Relaxed structures from a DFT study of the (10-15) twin boundary in WC-type MoP

They can include metastable forms and reference structures, such as a clean host or a free molecule. Learned potentials proposed many of the starting structures, and made any amorphous part.

One form of the boundary (40 Mo and 40 P atoms), relaxed in r2SCAN:
80
Lattice="3.2352 0 0 -1.6176 14.3657 0 0 0 25.2356" pbc="T T T"
P 0.809 2.5 0.078
Mo 0.809 10.113 0.07
P 2.426 5.249 0.617
Mo -0.809 12.824 0.78
P 0.809 7.961 1.195
Mo 2.426 1.23 1.416
P -0.809 10.636 1.842
Mo 0.809 3.99 2.006
P 0.809 13.32 2.505
Mo 2.426 6.755 2.553
Mo 0.809 9.4 3.132
P 0.809 1.818 3.202
P 2.426 4.647 3.685
Mo -0.809 12.022 3.956
Mo 2.426 0.341 4.403
P 0.809 7.425 4.413
Mo 0.809 3.609 5.156
Mo -0.809 9.379 5.552
Mo 2.426 6.038 5.678
P 0.809 11.069 5.707
P -0.809 13.564 5.847
P 2.426 2.137 6.163
P 0.809 4.874 7.342
P -0.809 7.811 7.263
Mo 2.426 0.05 7.396
Mo -0.809 11.776 7.62
P 2.426 2.269 8.422
Mo 0.809 9.081 8.413
Mo 2.426 6.19 8.936
P -0.809 13.873 9.055
P 0.809 11.225 9.489
Mo 0.809 3.555 9.601
P -0.809 8.43 10.111
Mo 2.426 0.78 10.363
P 0.809 5.724 10.684
Mo -0.809 12.4 10.915
P 2.426 2.982 11.373
Mo 0.809 9.719 11.484
P 0.809 0.221 12.089
Mo 2.426 6.963 12.052
Mo 0.809 4.252 12.688
P 0.809 11.865 12.695
P -0.809 9.117 13.235
Mo 2.426 1.541 13.398
P 0.809 6.405 13.813
Mo -0.809 13.136 14.033
P 2.426 3.73 14.46
Mo 0.809 10.376 14.624
P 0.809 1.045 15.123
Mo -0.809 7.611 15.171
Mo 0.809 4.966 15.749
P 0.809 12.548 15.82
P -0.809 9.719 16.303
Mo 2.426 2.344 16.573
P 0.809 6.941 17.031
Mo -0.809 14.025 17.021
Mo 0.809 10.757 17.773
Mo 2.426 4.986 18.169
P 0.809 3.297 18.325
Mo -0.809 8.328 18.296
P 2.426 0.801 18.464
P -0.809 12.228 18.781
P 2.426 6.555 19.88
P 0.809 9.492 19.96
Mo -0.809 14.316 20.014
Mo 2.426 2.589 20.238
Mo 0.809 5.284 21.031
P -0.809 12.097 21.04
Mo -0.809 8.176 21.554
P 2.426 0.493 21.673
P 0.809 3.141 22.107
Mo 0.809 10.811 22.219
P 2.426 5.936 22.729
Mo -0.809 13.585 22.981
P 0.809 8.642 23.302
Mo 2.426 1.966 23.533
P -0.809 11.383 23.991
Mo 0.809 4.647 24.101
Mo -0.809 7.402 24.67
P 0.809 14.145 24.707

One form of the boundary (38 Mo and 38 P atoms), relaxed in r2SCAN:
76
Lattice="3.2352 0 0 -1.6176 14.3657 0 0 0 24.1736" pbc="T T T"
P 2.426 5.165 0.225
Mo -0.809 12.825 0.445
Mo 2.426 1.14 0.963
P 0.809 7.933 0.998
Mo 0.809 3.858 1.507
P -0.809 10.66 1.683
Mo 2.426 6.595 2.247
P 0.809 13.382 2.225
P 0.809 1.706 2.694
Mo 0.809 9.405 3.053
P 2.426 4.385 3.211
Mo -0.809 12.14 3.605
P 0.809 7.146 3.984
Mo 2.426 0.567 4.203
Mo 0.809 3.177 4.53
P -0.809 9.957 4.841
Mo 2.426 5.642 5.238
P 0.809 12.806 5.351
P 0.809 1.042 6.035
P -0.809 7.799 6.358
Mo 2.426 2.758 6.689
Mo -0.809 11.591 6.734
P 0.809 4.795 6.841
Mo 0.809 9.013 7.613
P -0.809 14.058 7.891
Mo 2.426 6.232 8.25
P 0.809 11.23 8.549
Mo 0.809 3.618 8.913
Mo 2.426 0.883 9.324
P -0.809 8.421 9.315
Mo -0.809 12.526 9.902
P 0.809 5.727 9.999
P 2.426 3.015 10.598
Mo 0.809 9.772 10.58
P 0.809 0.329 11.086
Mo 2.426 6.991 11.314
P 0.809 11.969 11.647
Mo 0.809 4.257 11.999
P -0.809 9.2 12.312
Mo 2.426 1.54 12.532
Mo -0.809 13.226 13.05
P 0.809 6.432 13.085
Mo 0.809 10.508 13.593
P 2.426 3.706 13.77
P 0.809 0.984 14.312
Mo -0.809 7.771 14.334
P 0.809 12.66 14.781
Mo 0.809 4.961 15.14
P -0.809 9.981 15.298
Mo 2.426 2.226 15.692
P 0.809 7.22 16.071
Mo -0.809 13.798 16.29
Mo 0.809 11.189 16.617
P 2.426 4.408 16.928
Mo -0.809 8.724 17.325
P 0.809 1.56 17.438
P 0.809 13.324 18.121
P 2.426 6.567 18.445
Mo 2.426 2.775 18.82
Mo -0.809 11.608 18.776
P 0.809 9.571 18.928
Mo 0.809 5.353 19.7
P 2.426 0.308 19.977
Mo -0.809 8.133 20.337
P 0.809 3.136 20.636
Mo 0.809 10.748 21
P 2.426 5.945 21.402
Mo -0.809 13.483 21.411
Mo 2.426 1.84 21.988
P 0.809 8.639 22.086
Mo 0.809 4.593 22.667
P -0.809 11.351 22.685
P 0.809 14.037 23.173
Mo -0.809 7.375 23.401
P 0.809 2.397 23.734
Mo 0.809 10.108 24.085

One form of the boundary (38 Mo and 38 P atoms), relaxed in r2SCAN:
76
Lattice="3.2352 0 0 -1.6176 14.3657 0 0 0 24.1527" pbc="T T T"
P 2.426 5.195 0.158
Mo -0.809 12.807 0.377
Mo 2.426 1.136 0.883
P 0.809 7.958 0.941
Mo 0.809 3.876 1.414
P -0.809 10.619 1.671
Mo 2.426 6.625 2.19
P 0.809 13.376 2.173
P 0.809 1.727 2.592
Mo 0.809 9.442 2.983
P 2.426 4.408 3.113
Mo -0.809 12.122 3.527
P 0.809 7.187 3.925
Mo 2.426 0.629 4.121
Mo 0.809 3.193 4.432
Mo 2.426 5.626 5.166
P 0.809 12.874 5.243
P 0.809 10.204 5.337
P 0.809 1.067 5.939
P -0.809 7.713 6.329
Mo 2.426 2.773 6.6
Mo -0.809 11.632 6.651
P 0.809 4.782 6.763
Mo 0.809 8.988 7.48
P -0.809 14.078 7.804
Mo 2.426 6.212 8.191
P 0.809 11.221 8.529
Mo 0.809 3.607 8.833
Mo 2.426 0.893 9.236
P -0.809 8.407 9.242
Mo -0.809 12.542 9.813
P 0.809 5.705 9.942
P 2.426 3.016 10.522
Mo 0.809 9.739 10.493
P 0.809 0.345 11.008
Mo 2.426 6.969 11.244
P 0.809 11.967 11.553
Mo 0.809 4.237 11.93
P -0.809 9.171 12.234
Mo 2.426 1.559 12.453
P 0.809 6.408 13.017
Mo -0.809 13.229 12.959
Mo 0.809 10.49 13.49
P 2.426 3.746 13.747
P 0.809 0.989 14.249
Mo -0.809 7.741 14.267
P 0.809 12.639 14.668
Mo 0.809 4.924 15.059
P -0.809 9.958 15.189
Mo 2.426 2.244 15.604
P 0.809 7.179 16.001
Mo -0.809 13.737 16.198
Mo 0.809 11.173 16.508
Mo -0.809 8.74 17.243
P 0.809 1.492 17.32
P 0.809 4.161 17.414
P 0.809 13.299 18.016
P 2.426 6.653 18.405
Mo 2.426 2.733 18.727
Mo -0.809 11.593 18.676
P 0.809 9.583 18.839
Mo 0.809 5.378 19.556
P 2.426 0.288 19.88
Mo -0.809 8.154 20.267
P 0.809 3.144 20.605
Mo 0.809 10.758 20.91
P 2.426 5.959 21.319
Mo -0.809 13.473 21.313
Mo 2.426 1.824 21.889
P 0.809 8.661 22.018
Mo 0.809 4.627 22.57
P -0.809 11.35 22.598
P 0.809 14.02 23.084
Mo -0.809 7.396 23.32
P 0.809 2.399 23.63
Mo 0.809 10.129 24.006

One form of the boundary (74 Mo and 74 P atoms), relaxed in r2SCAN:
148
Lattice="6.4705 0 0 -1.6176 14.3657 0 0 0 23.724" pbc="T T T"
Mo 3.219 11.437 0.043
Mo -0.016 11.458 0.039
P 1.601 6.638 0.549
P 4.854 6.635 0.58
Mo 1.612 14.229 0.684
Mo 4.845 14.232 0.687
P -0.043 9.304 1.197
Mo 1.616 2.664 1.288
Mo 4.851 2.657 1.278
P 3.207 9.258 1.251
P 1.609 12.005 1.804
P 4.836 12.007 1.796
Mo 0.014 5.393 1.952
Mo 3.232 5.401 1.954
P 1.613 0.477 2.449
P 4.842 0.477 2.449
Mo 1.533 8.064 2.482
Mo 4.855 8.081 2.605
P 0.002 3.183 3.025
P 3.237 3.182 3.021
Mo -0.037 10.727 3.241
Mo 3.192 10.719 3.207
P 4.856 5.935 3.703
Mo 1.607 13.508 3.685
Mo 4.841 13.511 3.683
P 1.664 6.041 3.798
Mo 1.621 2.134 4.352
Mo 4.852 2.138 4.36
P -0.457 8.672 4.691
Mo 0.023 4.51 4.999
Mo 3.271 4.483 5.01
P 1.657 11.249 4.991
P 4.775 11.324 4.962
Mo 1.862 8.404 5.07
P -0.004 14.315 5.304
P 3.226 14.311 5.31
P 0.097 6.66 6.14
P 3.296 6.681 6.129
P 1.638 3.489 6.594
P 4.883 3.515 6.609
Mo -0.049 10.313 6.591
Mo 1.586 13.005 6.598
Mo 4.858 13.018 6.605
Mo 3.193 10.448 6.841
P 3.245 0.849 7.628
P 0.012 0.856 7.635
Mo 4.921 7.675 7.569
Mo 1.639 7.65 7.66
Mo 0.048 4.908 8.073
Mo 3.243 4.92 8.058
P -0.008 12.451 8.248
P 3.226 12.455 8.236
P 4.85 9.8 8.614
P 1.608 9.808 8.666
Mo 1.638 2.16 8.797
Mo 4.864 2.153 8.799
P 0.007 7.026 9.311
P 3.285 7.03 9.303
Mo 1.618 13.758 9.538
Mo 4.855 13.758 9.539
P 1.649 4.371 9.835
P 4.878 4.366 9.818
Mo -0.004 10.976 10.074
Mo 3.246 10.981 10.088
P 0.017 1.612 10.581
P 3.246 1.611 10.585
Mo 1.633 8.308 10.679
Mo 4.872 8.318 10.657
Mo 0.034 5.58 11.278
Mo 3.264 5.575 11.252
P 0.004 13.21 11.263
P 3.239 13.203 11.264
P 1.625 10.429 11.844
P 4.852 10.429 11.848
Mo 1.634 2.928 11.905
Mo 4.869 2.908 11.901
P -0.001 7.731 12.442
P 3.252 7.728 12.411
Mo 0.008 0.134 12.549
Mo 3.241 0.136 12.546
P 1.646 5.108 13.113
P 4.896 5.061 13.059
Mo 0.002 11.709 13.14
Mo 3.237 11.702 13.15
P 0.017 2.359 13.658
P 3.244 2.361 13.666
Mo 1.621 8.965 13.816
Mo 4.839 8.973 13.814
Mo 3.32 6.301 14.344
P 0.01 13.888 14.311
P 3.24 13.889 14.311
Mo -0.003 6.285 14.466
P 1.616 11.184 14.883
P 4.851 11.182 14.887
Mo 1.661 3.646 15.069
Mo 4.89 3.639 15.103
Mo 0.012 0.855 15.545
Mo 3.246 0.858 15.547
P -0.003 8.431 15.565
P 3.189 8.325 15.66
Mo 0.001 12.227 16.222
Mo 3.232 12.231 16.214
P 5.31 5.694 16.553
P 0.078 3.041 16.824
P 3.196 3.117 16.853
Mo 2.991 5.962 16.932
Mo 1.581 9.882 16.872
Mo 4.83 9.856 16.861
P 1.626 0.054 17.172
P 4.856 0.051 17.166
P 1.557 7.684 17.991
P 4.755 7.706 18.002
Mo -0.005 1.347 18.467
Mo 3.267 1.361 18.46
Mo 4.902 4.053 18.453
P -0.03 10.85 18.471
P 3.214 10.877 18.456
Mo 1.66 3.918 18.703
Mo -0.068 6.691 19.431
Mo 3.214 6.716 19.522
P 1.608 13.517 19.49
P 4.84 13.509 19.497
Mo 1.61 9.446 19.92
Mo 4.805 9.458 19.935
P 1.627 1.911 20.098
P 4.861 1.915 20.11
P 0.003 4.566 20.476
P 3.244 4.558 20.528
Mo -0.011 12.212 20.661
Mo 3.214 12.205 20.659
P 1.568 7.336 21.165
P 4.846 7.34 21.173
Mo -0.002 0.608 21.401
Mo 3.235 0.607 21.4
P -0.026 9.999 21.68
P 3.204 9.994 21.697
Mo 1.607 3.385 21.95
Mo 4.857 3.39 21.936
P 1.606 12.755 22.447
P 4.836 12.754 22.443
Mo -0.019 6.048 22.519
Mo 3.219 6.057 22.541
P 1.614 1.163 23.126
P 4.849 1.155 23.125
Mo 1.589 8.791 23.114
Mo 4.819 8.785 23.14
P 0.001 3.936 23.71
P 3.228 3.937 23.706

The cleaved cell (38 Mo and 38 P atoms), relaxed in r2SCAN:
76
Lattice="3.2352 0 0 -1.6176 14.3657 0 0 0 37.1736" pbc="T T F"
P -0.805 7.738 6.156
Mo -0.805 11.743 6.922
Mo 0.812 9.053 7.386
P -0.805 14.056 7.764
Mo 2.43 6.25 8.062
P 0.812 11.236 8.453
Mo 0.812 3.606 8.747
P -0.805 8.428 9.089
Mo 2.43 0.842 9.241
P 0.812 5.723 9.699
Mo -0.805 12.542 9.819
P 2.43 3.011 10.326
Mo 0.812 9.748 10.415
P 0.812 0.325 10.968
Mo 2.43 6.968 11.097
P 0.812 11.966 11.519
Mo 0.812 4.268 11.783
P -0.805 9.171 12.136
Mo 2.43 1.575 12.37
P 0.812 6.424 12.86
Mo -0.805 13.222 12.933
Mo 0.812 10.488 13.432
P 2.43 3.727 13.567
P 0.812 1 14.142
Mo -0.805 7.743 14.153
P 0.812 12.655 14.639
Mo 0.812 4.975 14.962
P -0.805 9.96 15.131
Mo 2.43 2.248 15.522
P 0.812 7.212 15.899
Mo -0.805 13.801 16.143
Mo 0.812 11.175 16.452
P 2.43 4.421 16.755
Mo -0.805 8.701 17.156
P 0.812 1.575 17.274
P 0.812 13.325 17.974
P 2.43 6.549 18.276
Mo -0.805 11.597 18.608
Mo 2.43 2.787 18.66
P 0.812 9.555 18.757
Mo 0.812 5.359 19.548
P 2.43 0.327 19.817
Mo -0.805 8.12 20.171
P 0.812 3.15 20.488
Mo 0.812 10.733 20.826
Mo -0.805 13.49 21.238
P 2.43 5.937 21.259
Mo 2.43 1.862 21.828
P 0.812 8.623 21.914
Mo 0.812 4.605 22.531
P -0.805 11.352 22.494
P 0.812 14.053 22.983
Mo -0.805 7.374 23.253
P 0.812 2.408 23.593
Mo 0.812 10.094 23.892
P 2.43 5.184 24.288
Mo -0.805 12.827 24.427
Mo 2.43 1.139 24.958
P 0.812 7.936 25.018
Mo 0.812 3.869 25.546
P -0.805 10.66 25.642
P 0.812 13.373 26.179
Mo 2.43 6.648 26.323
P 0.812 1.66 26.724
Mo 0.812 9.38 27.025
P 2.43 4.445 27.228
Mo -0.805 12.163 27.58
Mo 2.43 0.472 28.161
P 0.812 7.183 28.152
Mo 0.812 3.16 28.559
P -0.805 10.008 28.776
Mo 2.43 5.512 29.297
P 0.812 12.698 29.356
P 0.812 1.093 30.038
Mo 2.43 2.95 30.508
P 0.812 4.845 31.018
